Relaxed point defects in GeSi3O8 (P3221)

Each is one defect in a periodic cell, named by the atoms that it adds and removes. Nearby atoms may have rearranged, and its site needn't be the most stable one. Unless it was free, the lattice is the bulk crystal's, which may come from another functional.

One interstitial C atom (CGe6O48Si18), loosely relaxed in r2SCAN:
73
Lattice="4.9392 -8.5549 0 -4.9392 -8.5549 0 0 0 -10.9303" pbc="T T T"
Si -1.115 -10.566 -10.836
O -2.089 -6.126 -10.428
O 2.792 -6.027 -10.394
O 0.4 -10.444 -10.316
O 0.48 -1.727 -10.295
O 0.362 -6.936 -9.864
O 0.468 -15.419 -9.693
O 2.817 -11.184 -9.64
O -2.079 -11.04 -9.621
Si -1.111 -6.685 -9.253
Si -3.586 -10.869 -9.06
Si 1.324 -10.905 -9.079
Ge 3.797 -6.595 -9.076
O -1.635 -8.085 -8.646
O 3.224 -8.123 -8.462
O 0.75 -3.722 -8.547
O 0.752 -12.273 -8.446
O -1.043 -5.586 -8.075
O 1.263 -9.747 -7.951
O -1.154 -13.964 -7.787
O -3.643 -9.857 -7.789
Si -0.238 -4.357 -7.427
Si 2.179 -8.585 -7.306
Ge -2.607 -8.543 -7.258
Si -0.172 -12.803 -7.232
O -1.332 -3.287 -6.897
O 1.306 -7.323 -6.791
O -3.544 -7.143 -6.786
O -1.085 -11.615 -6.629
O 0.665 -4.861 -6.171
O 0.785 -13.321 -6.031
O 2.962 -9.168 -6.028
O -1.529 -9.112 -5.991
Si 1.275 -6.242 -5.582
Si 1.369 -14.723 -5.486
Ge 3.665 -10.71 -5.538
Si -1.067 -10.55 -5.413
O -4.09 -9.086 -5.087
O 2.757 -5.945 -4.998
O -2.076 -6.03 -4.893
O 0.394 -10.38 -4.77
C 0.455 -1.622 -4.761
O 0.358 -6.797 -4.369
O 0.454 -15.223 -4.248
O 2.741 -11.361 -4.174
O -2.007 -11.147 -4.218
Si -1.11 -6.6 -3.729
Ge 3.754 -6.525 -3.679
Si 1.308 -10.949 -3.562
Si -3.431 -11.033 -3.479
O 3.245 -8.099 -3.108
O -1.605 -8.031 -3.148
O 0.885 -3.88 -3.008
O 0.662 -12.268 -2.902
O -1.07 -5.539 -2.506
O 1.411 -9.812 -2.41
O -1.254 -13.972 -2.32
O -3.478 -9.999 -2.241
Si 2.315 -8.592 -1.872
Si -0.153 -4.386 -1.856
Ge -2.554 -8.581 -1.786
Si -0.255 -12.852 -1.712
O 1.399 -7.379 -1.32
O -3.664 -7.346 -1.251
O -1.092 -3.179 -1.332
O -1.175 -11.679 -1.084
O 0.706 -13.46 -0.554
O 3.246 -9.06 -0.628
O 0.712 -4.948 -0.618
O -1.517 -9.105 -0.479
Si 1.331 -6.338 -0.08
Si -3.613 -6.294 -0.011
Ge -1.113 -2.028 -0.007

One interstitial C atom (CGe6O48Si18, charge -2), loosely relaxed in r2SCAN:
73
Lattice="4.9392 -8.5549 0 -4.9392 -8.5549 0 0 0 -10.9303" pbc="T T T"
Si -3.58 -6.249 -10.914
Si -1.134 -10.596 -10.81
O 0.512 -1.963 -10.492
O 2.776 -5.856 -10.424
O -2.093 -6.136 -10.31
O 0.352 -10.401 -10.214
O 0.368 -6.816 -9.87
O 0.397 -15.304 -9.718
O -2.115 -11.152 -9.651
O 2.783 -11.214 -9.661
Si -1.084 -6.708 -9.152
Ge -1.2 -15.016 -9.082
Si 1.275 -2.444 -9.094
Si 1.334 -10.883 -9.027
O 0.602 -3.908 -8.725
O -1.485 -8.149 -8.589
O 3.062 -7.952 -8.526
O 0.776 -12.252 -8.378
O 1.364 -9.746 -7.893
O -1.066 -5.659 -7.931
O -1.181 -13.865 -7.764
C -3.868 -9.98 -7.687
Si -0.23 -4.377 -7.4
Ge -2.648 -8.67 -7.301
Si 2.19 -8.502 -7.265
O -0.217 -1.113 -7.263
Si -0.167 -12.75 -7.162
O 1.236 -7.271 -6.805
O -3.475 -7.155 -6.796
O -1.295 -3.396 -6.706
O -1.028 -11.536 -6.568
O 0.798 -4.82 -6.206
O 0.744 -13.356 -5.969
O -1.501 -8.988 -5.917
O 2.839 -8.961 -5.87
Ge -1.027 -1.865 -5.765
Si 1.305 -6.213 -5.586
Si -3.529 -6.207 -5.52
Si -1.085 -10.441 -5.365
O 2.801 -5.978 -4.995
O -2.068 -6.001 -4.868
O 0.44 -1.671 -4.773
O 0.386 -10.325 -4.727
O 0.388 -6.734 -4.353
O 0.509 -15.389 -4.313
O 2.907 -11.071 -4.314
O -2.073 -11.032 -4.206
Ge -1.092 -15.08 -3.704
Si -3.586 -10.866 -3.651
Si 1.481 -10.827 -3.653
Si -1.091 -6.58 -3.731
O -1.565 -8 -3.108
O 0.803 -3.733 -3.088
O 3.349 -8.02 -2.977
O 0.896 -12.179 -2.937
O -1.063 -5.515 -2.517
O -1.064 -13.871 -2.431
O -3.586 -9.881 -2.351
O 1.466 -9.72 -2.439
Si -0.187 -4.295 -1.938
Si -0.072 -12.761 -1.79
Ge -2.575 -8.585 -1.796
Si 2.348 -8.532 -1.821
O -1.232 -3.183 -1.398
O 1.431 -7.31 -1.287
O -3.62 -7.311 -1.213
O -1.027 -11.642 -1.119
O 0.707 -4.86 -0.715
O 0.843 -13.401 -0.603
O -1.575 -9.153 -0.478
O 3.209 -9.054 -0.548
Si 1.314 -6.214 -0.091
Ge -1.146 -2.07 -0.035

One interstitial C atom (CGe6O48Si18, charge -1, atomic moments summing to 0.6 μB), loosely relaxed in r2SCAN:
73
Lattice="4.9392 -8.5549 0 -4.9392 -8.5549 0 0 0 -10.9303" pbc="T T T"
Si -1.117 -10.588 -10.86
Si -3.593 -6.261 -10.915
O 0.49 -1.94 -10.478
O 2.801 -5.885 -10.43
O -2.09 -6.145 -10.344
O 0.35 -10.371 -10.231
O 0.382 -6.773 -9.85
O 0.425 -15.338 -9.689
O -2.098 -11.185 -9.706
O 2.78 -11.17 -9.631
Si -1.085 -6.677 -9.178
Si 1.309 -2.48 -9.173
Ge -1.184 -15.037 -9.084
Si 1.31 -10.861 -9.028
O -1.48 -8.12 -8.59
O 0.654 -3.866 -8.626
O 3.095 -7.981 -8.509
O 0.746 -12.228 -8.382
O -1.102 -5.617 -7.961
O 1.32 -9.727 -7.883
O -1.186 -13.879 -7.77
C -3.835 -9.879 -7.798
Si -0.262 -4.375 -7.372
Si 2.177 -8.5 -7.274
O -0.1 -1.179 -7.331
Si -0.188 -12.753 -7.169
Ge -2.555 -8.599 -7.245
O 1.243 -7.278 -6.778
O -3.443 -7.136 -6.769
O -1.324 -3.352 -6.723
O -1.077 -11.55 -6.565
O 0.731 -4.832 -6.167
O 0.735 -13.341 -5.975
O -1.48 -9.024 -5.878
O 2.919 -8.984 -5.928
Ge -1.04 -1.9 -5.717
Si 1.286 -6.215 -5.558
Si -3.536 -6.178 -5.491
Si -1.061 -10.487 -5.331
O 2.78 -5.952 -4.987
O 0.514 -1.734 -4.89
O -2.079 -5.966 -4.831
O 0.423 -10.386 -4.732
O 0.481 -15.395 -4.327
O 2.944 -11.054 -4.261
O 0.368 -6.758 -4.34
O -2.056 -11.048 -4.17
Ge -1.112 -15.073 -3.702
Si -3.588 -10.881 -3.664
Si -1.103 -6.579 -3.703
Si 1.495 -10.856 -3.617
O -1.602 -8.006 -3.122
O 0.765 -3.728 -3.101
O 3.291 -8.02 -3.018
O 0.943 -12.226 -2.924
O -1.051 -5.538 -2.472
O -1.067 -13.874 -2.428
O -3.647 -9.858 -2.4
O 1.452 -9.743 -2.416
Si -0.182 -4.301 -1.919
Si -0.062 -12.778 -1.789
Ge -2.62 -8.582 -1.816
Si 2.329 -8.531 -1.829
O -1.236 -3.204 -1.362
O 1.406 -7.323 -1.277
O -1.004 -11.619 -1.169
O -3.659 -7.31 -1.222
O 0.754 -4.837 -0.712
O 0.81 -13.407 -0.566
O 3.228 -9.037 -0.573
O -1.63 -9.158 -0.489
Si 1.331 -6.212 -0.095
Ge -1.175 -2.056 -0.037

One interstitial C atom (CGe6O48Si18, charge +1, atomic moments summing to 0.8 μB), loosely relaxed in r2SCAN:
73
Lattice="4.9392 -8.5549 0 -4.9392 -8.5549 0 0 0 -10.9303" pbc="T T T"
Si -1.051 -10.575 -10.924
Si -3.607 -6.281 -10.903
O 0.489 -1.893 -10.472
O -2.092 -6.082 -10.375
O 2.858 -5.909 -10.449
O 0.407 -10.385 -10.276
O 0.426 -6.685 -9.865
O 0.471 -15.425 -9.65
O -2.013 -11.184 -9.73
O 2.832 -11.126 -9.576
Si 1.394 -2.561 -9.343
Si -1.042 -6.542 -9.242
Ge -1.155 -15.078 -9.093
Si 1.324 -10.867 -9.029
O -1.417 -8.013 -8.632
O 3.119 -8.017 -8.486
O 0.796 -3.755 -8.489
O 0.765 -12.238 -8.393
C -3.748 -9.682 -7.992
O -1.075 -5.491 -8.011
O 1.282 -9.734 -7.875
O -1.164 -13.915 -7.783
O 0.108 -0.941 -7.614
Si 2.173 -8.532 -7.27
Si -0.218 -4.319 -7.321
Si -0.18 -12.775 -7.194
Ge -2.356 -8.375 -7.218
O -1.214 -3.173 -6.777
O 1.253 -7.321 -6.733
O -3.448 -7.115 -6.736
O -1.096 -11.571 -6.607
O 0.704 -4.852 -6.117
O 0.739 -13.326 -5.972
O 3.021 -9.057 -5.986
O -1.498 -9.077 -5.893
Si 1.29 -6.239 -5.523
Si 1.386 -14.699 -5.426
Ge 3.715 -10.569 -5.446
Si -1.081 -10.559 -5.343
O 2.788 -5.972 -4.979
O 0.44 -1.76 -4.945
O -2.075 -5.956 -4.813
O 0.383 -10.424 -4.705
O 0.465 -15.394 -4.293
O 0.363 -6.778 -4.317
O -2.122 -11.066 -4.218
O 2.822 -11.202 -4.091
Si -1.101 -6.581 -3.672
Ge 3.788 -6.582 -3.678
Si 1.304 -2.322 -3.684
Si 1.341 -10.924 -3.502
O 3.212 -8.122 -3.09
O -1.62 -8.021 -3.146
O 0.7 -3.713 -3.131
O 0.809 -12.32 -2.897
O -1.158 -13.995 -2.351
O -3.686 -9.835 -2.443
O -1.041 -5.561 -2.426
O 1.358 -9.789 -2.339
Si -0.179 -4.307 -1.908
Ge -2.634 -8.583 -1.837
Si 2.28 -8.557 -1.84
Si -0.169 -12.875 -1.738
O 1.403 -7.309 -1.305
O -1.235 -3.224 -1.322
O -1.065 -11.646 -1.19
O -3.658 -7.316 -1.218
O 0.823 -4.787 -0.719
O 3.215 -9.029 -0.59
O 0.715 -13.443 -0.502
O -1.633 -9.162 -0.51
Si 1.389 -6.189 -0.135
Ge 3.734 -10.595 -0.046

One interstitial C atom (CGe6O48Si18, charge +3, atomic moments summing to 0.7 μB), loosely relaxed in r2SCAN:
73
Lattice="4.9392 -8.5549 0 -4.9392 -8.5549 0 0 0 -10.9303" pbc="T T T"
Si 1.262 -6.231 -10.919
Ge -1.029 -1.867 -10.918
O -2.1 -6.306 -10.627
O 0.427 -10.746 -10.475
O 2.753 -5.851 -10.411
O 0.504 -1.36 -10.282
O -2.116 -11.09 -9.828
O 0.356 -6.852 -9.73
O 0.47 -15.208 -9.599
O 2.948 -11.307 -9.474
Si -1.19 -6.643 -9.31
Si -3.56 -10.748 -9.177
Ge -1.178 -14.952 -9.083
Si 1.276 -10.921 -9.113
O 0.502 -3.538 -8.899
O -1.612 -7.967 -8.502
O 3.227 -7.95 -8.517
O -1.396 -5.299 -8.405
Si -0.998 -3.765 -8.371
O 0.826 -12.21 -8.283
O 1.233 -9.577 -8.244
O -1.252 -13.78 -7.782
O -3.44 -9.965 -7.786
Si 2.14 -8.46 -7.463
Ge -2.575 -8.571 -7.172
Si -0.184 -12.772 -7.119
O 1.236 -7.229 -6.858
O -1.141 -3.188 -6.896
O -3.686 -7.341 -6.642
O -1.016 -11.545 -6.477
O 2.872 -9.169 -6.208
O 0.983 -4.751 -6.06
O 0.719 -13.438 -5.956
Ge 2.531 -10.899 -5.915
O -1.635 -9.1 -5.776
C 0.825 -3.631 -5.64
Si 1.418 -6.417 -5.497
Si -3.58 -6.275 -5.43
Si -1.007 -10.49 -5.253
O 0.765 -2.567 -5.217
O 2.908 -6.229 -4.988
O -2.052 -6.02 -4.964
O 0.49 -10.239 -4.679
O 0.378 -6.694 -4.345
O 2.847 -11.106 -4.158
O 0.581 -15.396 -4.118
O -1.786 -11.187 -4
Si -1.106 -6.436 -3.724
Ge -1.062 -15.252 -3.584
Si 1.415 -10.821 -3.444
O -1.559 -7.802 -3.002
O 0.804 -12.205 -2.885
O 3.305 -8.148 -2.828
O -1.025 -5.221 -2.666
O 1.204 -3.83 -2.695
Si -2.601 -11.263 -2.646
O -1.209 -13.91 -2.45
O 1.347 -9.744 -2.254
O -3.299 -9.909 -2.186
Si -0.175 -12.867 -1.822
Si -0.106 -4.242 -1.798
Si 2.221 -8.515 -1.683
Ge -2.532 -8.403 -1.697
O -1.315 -11.585 -1.402
O 1.328 -7.248 -1.254
O -1.025 -2.976 -1.324
O -3.859 -7.371 -1.217
O 0.65 -13.405 -0.558
O -1.397 -9.027 -0.475
O 0.507 -4.887 -0.466
O 2.936 -9.034 -0.301
Si 1.251 -14.829 -0.02
Si -1.104 -10.53 -0.011

One interstitial S atom (Ge6O48SSi18, charge -2), loosely relaxed in r2SCAN:
73
Lattice="4.9392 -8.5549 0 -4.9392 -8.5549 0 0 0 -10.9303" pbc="T T T"
Si -3.614 -6.267 -10.871
Ge 3.72 -10.515 -10.818
O 0.332 -10.646 -10.537
O -2.117 -6.001 -10.314
O 2.796 -5.887 -10.298
O 0.431 -1.73 -10.293
O 0.351 -6.796 -9.838
O -2.117 -11.062 -9.713
O 0.445 -15.373 -9.621
O 2.711 -11.036 -9.497
Si -1.098 -6.571 -9.178
Si -3.586 -10.843 -9.08
Si 1.149 -10.711 -9.137
Ge 3.772 -6.549 -8.988
O -1.628 -8.006 -8.661
O 0.901 -9.273 -8.462
O 3.091 -8.075 -8.51
O 0.785 -3.677 -8.505
O 0.633 -12.017 -8.34
O -0.987 -5.514 -7.978
O -3.594 -9.767 -7.868
O -1.087 -13.903 -7.711
Si 2.002 -8.63 -7.375
Ge -2.564 -8.493 -7.26
Si -0.146 -4.296 -7.31
Si -0.156 -12.705 -7.125
O 1.256 -7.372 -6.654
O -3.307 -7.007 -6.736
O -1.167 -3.258 -6.713
O 2.127 -10.017 -6.571
O -1.116 -11.613 -6.43
O 0.837 -4.878 -6.178
O 0.879 -13.243 -6.002
O -1.628 -9.097 -5.91
S 4.085 -8.255 -5.799
Ge 3.609 -10.436 -5.558
Si 1.383 -6.227 -5.506
Si -3.367 -6.034 -5.438
Si -1.152 -10.505 -5.254
O 0.392 -2.188 -4.97
O -1.864 -5.818 -4.881
O 2.828 -5.838 -4.909
O 0.264 -10.264 -4.553
O 0.471 -6.696 -4.236
O 0.782 -15.119 -4.132
O -2.131 -11.016 -4.077
O 2.765 -11.046 -4.082
Ge -0.989 -15.361 -3.903
Si -1.015 -6.472 -3.664
Si 1.246 -2.356 -3.663
Si 1.309 -10.813 -3.45
O -1.602 -7.897 -3.162
O 3.297 -8.141 -2.947
O 0.811 -3.677 -2.85
O 0.746 -12.199 -2.835
O -3.824 -9.661 -2.61
O -1.036 -14.178 -2.49
O -1.041 -5.469 -2.392
O 1.342 -9.703 -2.254
Ge -2.652 -8.568 -1.931
Si -0.238 -12.982 -1.813
Si 2.3 -8.5 -1.758
Si -0.191 -4.257 -1.746
O 1.422 -7.236 -1.253
O -1.307 -11.917 -1.182
O -1.234 -3.158 -1.174
O -3.606 -7.369 -1.117
O -1.629 -9.325 -0.734
O 0.693 -13.483 -0.561
O 3.167 -8.969 -0.465
O 0.722 -4.801 -0.531
Si -1.196 -10.74 -0.085
Si 1.349 -6.195 -0.016

One interstitial S atom (Ge6O48SSi18), loosely relaxed in r2SCAN:
73
Lattice="4.9392 -8.5549 0 -4.9392 -8.5549 0 0 0 -10.9303" pbc="T T T"
Si -1.082 -10.522 -10.821
O -2.062 -6.059 -10.436
O 2.844 -5.885 -10.382
O 0.462 -1.82 -10.354
O 0.405 -10.376 -10.222
O 0.392 -6.735 -9.783
O 0.507 -15.348 -9.698
O 2.788 -11.269 -9.685
O -2.018 -10.99 -9.601
Si -1.117 -6.592 -9.231
Ge -1.113 -15.096 -9.094
Si -3.555 -10.947 -9.15
Si 1.352 -10.932 -9.033
O 0.989 -3.914 -8.738
O 3.231 -8.099 -8.583
O -1.638 -8.003 -8.64
O 0.771 -12.289 -8.373
O -1.086 -5.486 -8.05
O -3.649 -9.931 -7.879
O 1.436 -9.819 -7.856
O -1.172 -13.962 -7.764
Si -0.039 -4.36 -7.566
Ge -2.626 -8.624 -7.33
Si 2.34 -8.595 -7.322
Si -0.154 -12.853 -7.171
O -0.829 -2.995 -7.248
O 1.426 -7.39 -6.76
O -3.705 -7.402 -6.703
O -1.01 -11.65 -6.524
O 0.748 -4.901 -6.259
O 3.317 -9.067 -6.114
O 0.751 -13.522 -6.013
O -1.582 -9.138 -6.025
Ge -0.89 -2.063 -5.762
Si 1.334 -6.263 -5.603
Si -3.645 -6.376 -5.451
Si -1.082 -10.526 -5.372
O 2.784 -5.928 -4.966
O -2.132 -6.227 -4.897
O 0.614 -1.69 -4.935
O 0.364 -10.23 -4.708
S -1.973 -3.456 -4.555
O 0.366 -6.806 -4.433
O 0.396 -15.448 -4.203
O -2.024 -11.057 -4.163
Si -3.547 -10.871 -3.654
Si -1.078 -6.66 -3.74
Ge 3.713 -6.582 -3.629
O 2.679 -10.746 -3.487
Si 1.059 -10.668 -3.325
O -1.543 -8.08 -3.128
O 3.024 -8.078 -3.062
O 0.817 -3.721 -3.099
O 0.542 -12.128 -2.888
O -0.978 -5.583 -2.534
O -3.632 -9.845 -2.398
O -1.225 -13.99 -2.3
O 0.969 -9.556 -2.166
Si -0.124 -4.345 -1.929
Ge -2.587 -8.578 -1.813
Si 2.161 -8.522 -1.762
Si -0.288 -12.828 -1.691
O -3.628 -7.286 -1.266
O -1.167 -3.274 -1.324
O 1.385 -7.252 -1.187
O -1.184 -11.666 -1.027
O 0.803 -4.806 -0.687
O 0.742 -13.405 -0.58
O 3.16 -9.12 -0.637
O -1.58 -9.103 -0.481
Si -3.578 -6.237 -0.031
Si 1.357 -6.158 -0.017
Ge -1.154 -2.086 -0.047

One interstitial S atom (Ge6O48SSi18, charge +2), loosely relaxed in r2SCAN:
73
Lattice="4.9392 -8.5549 0 -4.9392 -8.5549 0 0 0 -10.9303" pbc="T T T"
Si 1.261 -14.763 -10.902
Ge 3.752 -10.599 -10.883
Si -1.161 -10.446 -10.842
O -2.177 -5.982 -10.352
O 2.769 -5.85 -10.395
O 0.375 -10.387 -10.334
O 0.416 -1.732 -10.28
O 0.322 -6.76 -9.961
O 0.399 -15.406 -9.676
O 2.768 -11.308 -9.611
O -2.082 -10.868 -9.581
Si -1.117 -6.548 -9.265
Si 1.25 -11.028 -9.145
Ge 3.715 -6.552 -9.113
Si -3.599 -10.775 -9.047
O -1.596 -7.969 -8.653
O 2.993 -8.107 -8.645
O 0.6 -12.372 -8.548
O 0.865 -3.654 -8.471
O -0.956 -5.518 -8.02
O 1.241 -9.964 -7.894
O -3.717 -9.7 -7.82
O -1.21 -14.049 -7.7
Si 2.035 -8.664 -7.497
Si -0.052 -4.368 -7.366
Ge -2.548 -8.506 -7.295
Si -0.22 -12.839 -7.241
O 1.162 -7.546 -6.746
O -1.103 -3.307 -6.705
O -1.11 -11.664 -6.589
O -3.501 -7.21 -6.576
O 3.066 -9.18 -6.15
O 0.927 -4.989 -6.196
O 0.832 -13.312 -6.085
O -1.507 -9.103 -6.029
S 3.947 -7.75 -5.9
Si 1.262 -6.43 -5.589
Si -1.101 -10.543 -5.421
Si -3.411 -6.053 -5.437
Ge -1.141 -2.233 -5.361
O 2.92 -6.664 -5.019
O -1.9 -5.871 -4.924
O 0.376 -10.373 -4.787
O 0.405 -1.653 -4.849
O 0.448 -6.767 -4.267
O -2.117 -11.016 -4.248
O 0.66 -15.048 -4.112
O 2.737 -11.245 -4.095
Si -1.057 -6.514 -3.681
Si -3.589 -10.809 -3.633
Si 1.263 -10.832 -3.523
Ge -0.896 -15.17 -3.362
O -1.665 -7.92 -3.188
O 0.707 -3.654 -3.153
O 0.663 -12.141 -2.821
O 3.507 -8.162 -2.834
O 1.376 -9.62 -2.469
O -1.041 -5.467 -2.467
O -1.311 -13.813 -2.386
O -3.625 -9.779 -2.396
Si -0.173 -4.226 -1.907
Ge -2.618 -8.474 -1.819
Si -0.308 -12.715 -1.669
Si 2.315 -8.533 -1.748
O 1.478 -7.213 -1.362
O -1.178 -3.091 -1.351
O -3.707 -7.214 -1.261
O -1.265 -11.57 -1.078
O 0.784 -4.748 -0.717
O 0.587 -13.391 -0.505
O -1.578 -9.001 -0.516
O 3.043 -9.072 -0.421
Si 1.327 -6.151 -0.141

One interstitial S atom (Ge6O48SSi18, charge +4), loosely relaxed in r2SCAN:
73
Lattice="4.9392 -8.5549 0 -4.9392 -8.5549 0 0 0 -10.9303" pbc="T T T"
Ge -1.019 -2.252 -10.911
Si -0.936 -10.608 -10.707
O -1.835 -6.032 -10.728
O 0.663 -2.214 -10.474
O 2.941 -5.803 -10.415
O 0.559 -10.344 -10.161
O 0.643 -15.268 -9.669
O 0.53 -6.807 -9.724
O -1.893 -11.204 -9.537
O 3.019 -11.048 -9.435
Si -0.975 -6.488 -9.258
Ge -1.021 -15.031 -9.105
Si -3.435 -10.97 -9.096
Si 1.483 -10.868 -8.939
O 3.114 -7.971 -8.674
O -1.638 -7.801 -8.684
O 0.932 -12.285 -8.386
O -1.166 -5.187 -8.31
O 0.941 -3.661 -8.213
O -3.645 -9.693 -8.13
O -1.029 -13.985 -7.714
O 1.463 -9.797 -7.729
Ge -2.621 -8.5 -7.417
Si 2.271 -8.46 -7.381
Si -0.237 -4.279 -7.352
Si -0.075 -12.774 -7.227
O -3.721 -7.272 -6.809
O -1.005 -11.579 -6.699
O 1.248 -7.39 -6.744
O -1.022 -3.099 -6.33
O 3.35 -8.763 -6.198
O -1.614 -9.064 -6.099
O 0.194 -5.166 -6.092
O 0.817 -13.331 -5.949
Si 1.222 -14.833 -5.563
Si -1.142 -10.499 -5.525
Si 0.963 -6.435 -5.497
O 0.292 -10.309 -4.787
O 2.312 -5.789 -4.83
S -1.225 -3.524 -4.828
O -4.22 -9.481 -4.73
Ge 4.175 -8.645 -4.733
O -2.419 -6.369 -4.659
O -0.083 -15.434 -4.616
O -2.224 -11.125 -4.453
O 2.884 -10.81 -4.307
O 0.108 -7.078 -4.297
O 0.11 -3.337 -4.073
Si -3.629 -10.704 -3.837
Si 1.264 -10.809 -3.64
Si -1.348 -6.972 -3.608
Ge 3.461 -6.207 -3.648
O 3.236 -8.031 -3.219
O -1.764 -8.436 -3.082
O 0.873 -12.247 -3.04
O 1.414 -9.739 -2.456
O -1.338 -5.89 -2.392
O -1.168 -13.789 -2.307
O -3.626 -10.318 -2.273
Si -0.009 -12.758 -1.765
Si 2.429 -8.701 -1.798
Ge -2.66 -8.958 -1.658
O -3.66 -7.589 -1.18
O 1.713 -7.432 -1.171
O -0.828 -11.599 -1.054
Si -0.958 -5.098 -1.072
O -1.457 -3.577 -1.079
O 3.564 -9.335 -0.88
O 0.958 -13.561 -0.768
O 0.6 -5.147 -0.7
O -1.571 -9.219 -0.333
Si -3.538 -6.393 -0.113
Si 1.502 -6.309 -0.005

One interstitial S atom (Ge6O48SSi18, charge -1, atomic moments summing to 0.7 μB), loosely relaxed in r2SCAN:
73
Lattice="4.9392 -8.5549 0 -4.9392 -8.5549 0 0 0 -10.9303" pbc="T T T"
Ge 3.74 -10.512 -10.862
Si -3.626 -6.28 -10.886
O 0.323 -10.621 -10.541
O -2.12 -6.036 -10.34
O 2.806 -5.935 -10.343
O 0.43 -1.699 -10.29
O 0.369 -6.76 -9.76
O -2.122 -11.069 -9.709
O 0.453 -15.42 -9.632
O 2.719 -11.061 -9.551
Si 1.16 -10.802 -9.18
Si -1.113 -6.533 -9.163
Si -3.592 -10.828 -9.08
Ge 3.776 -6.579 -9.029
O -1.575 -7.976 -8.606
O 3.093 -8.096 -8.488
O 0.754 -3.651 -8.499
O 0.67 -12.106 -8.372
O 0.894 -9.433 -8.364
O -1.083 -5.433 -7.989
O -3.576 -9.757 -7.861
O -1.102 -13.953 -7.733
Si 1.919 -8.568 -7.447
Si -0.212 -4.236 -7.323
Si -0.17 -12.756 -7.161
Ge -2.514 -8.518 -7.241
O 1.261 -7.254 -6.771
O -1.226 -3.138 -6.766
O -3.343 -7.09 -6.667
O -1.12 -11.64 -6.488
O 2.258 -9.625 -6.287
O 0.723 -4.824 -6.146
O 0.859 -13.275 -6.023
O -1.577 -9.133 -5.898
S 4.24 -8.312 -5.717
Ge 3.717 -10.457 -5.478
Si 1.327 -6.182 -5.545
Si -3.392 -6.047 -5.42
Si -1.113 -10.563 -5.279
O 2.793 -5.846 -4.961
O 0.485 -2.216 -4.967
O -1.899 -5.821 -4.861
O 0.331 -10.381 -4.624
O 0.442 -6.737 -4.297
O 0.714 -15.116 -4.128
O -2.064 -11.066 -4.077
O 2.829 -11.068 -4.052
Ge -1.053 -15.251 -3.836
Si -1.023 -6.492 -3.67
Si 1.326 -2.403 -3.636
Si 1.343 -10.851 -3.46
O -1.612 -7.916 -3.171
O 3.211 -8.083 -2.989
O 0.865 -3.734 -2.861
O 0.797 -12.229 -2.815
O -3.783 -9.708 -2.596
O -1.098 -14.095 -2.462
O -1.018 -5.485 -2.407
O 1.324 -9.71 -2.299
Ge -2.657 -8.559 -1.92
Si -0.235 -12.936 -1.784
Si 2.255 -8.5 -1.774
Si -0.168 -4.276 -1.759
O -1.301 -11.848 -1.202
O -3.642 -7.338 -1.176
O 1.348 -7.276 -1.223
O -1.196 -3.146 -1.221
O -1.653 -9.267 -0.676
O 0.656 -13.479 -0.523
O 3.158 -8.976 -0.509
O 0.71 -4.816 -0.517
Si -1.214 -10.7 -0.076
Si 1.327 -6.211 -0.004

One interstitial S atom (Ge6O48SSi18, charge +1, atomic moments summing to 0.7 μB), loosely relaxed in r2SCAN:
73
Lattice="4.9392 -8.5549 0 -4.9392 -8.5549 0 0 0 -10.9303" pbc="T T T"
Si -1.106 -10.493 -10.781
O -2.114 -6.128 -10.436
O 2.775 -5.827 -10.386
O 0.447 -1.823 -10.279
O 0.383 -10.336 -10.196
O 0.347 -6.789 -9.859
O 0.443 -15.394 -9.688
O 2.766 -11.245 -9.683
O -2.036 -10.94 -9.537
Si -1.147 -6.675 -9.263
Ge 3.761 -6.526 -9.121
Si 1.368 -2.416 -9.094
Si 1.327 -10.927 -9.025
O 3.105 -8.075 -8.652
O 1.009 -3.951 -8.704
O -1.669 -8.078 -8.636
O 0.737 -12.297 -8.406
O -1.084 -5.573 -8.074
O 1.425 -9.855 -7.805
O -1.168 -14.005 -7.739
O -3.724 -9.998 -7.746
Si -0.046 -4.46 -7.585
Ge -2.624 -8.659 -7.287
Si 2.317 -8.596 -7.343
O -0.894 -3.104 -7.273
Si -0.151 -12.876 -7.186
O -3.709 -7.437 -6.678
O 1.419 -7.434 -6.683
O -1.01 -11.691 -6.51
O 3.421 -9.038 -6.217
O 0.7 -4.942 -6.232
O 0.828 -13.495 -6.047
O -1.566 -9.181 -5.998
Ge -0.555 -1.91 -6.019
Si -3.62 -6.365 -5.461
Si 1.332 -6.282 -5.549
Si -1.07 -10.577 -5.352
O 0.768 -1.581 -4.951
O -2.098 -6.241 -4.934
O 2.783 -5.913 -4.943
S -1.806 -3.349 -4.759
O 0.377 -10.288 -4.68
O 0.383 -6.793 -4.349
O 0.422 -15.381 -4.197
O -1.985 -11.122 -4.121
O 2.691 -10.825 -3.704
Si -1.092 -6.636 -3.724
Si -3.501 -10.853 -3.638
Ge 3.737 -6.551 -3.613
Si 1.073 -10.724 -3.304
O 0.691 -3.662 -3.182
O 3.108 -8.086 -3.063
O -1.539 -8.037 -3.065
O 0.608 -12.17 -2.818
O -1.091 -5.456 -2.604
O -3.599 -9.862 -2.371
O -1.246 -13.956 -2.287
O 1.134 -9.619 -2.159
Si -0.191 -4.278 -1.944
Ge -2.608 -8.552 -1.779
Si 2.236 -8.49 -1.758
Si -0.302 -12.822 -1.637
O -1.181 -3.144 -1.357
O -3.705 -7.294 -1.267
O 1.399 -7.223 -1.262
O -1.188 -11.636 -0.998
O 0.726 -4.8 -0.727
O 3.213 -9.025 -0.581
O 0.692 -13.415 -0.508
O -1.602 -9.077 -0.449
Si 1.313 -6.154 -0.065
Si 1.298 -14.824 -0.009
Ge -1.163 -2.023 -0.01
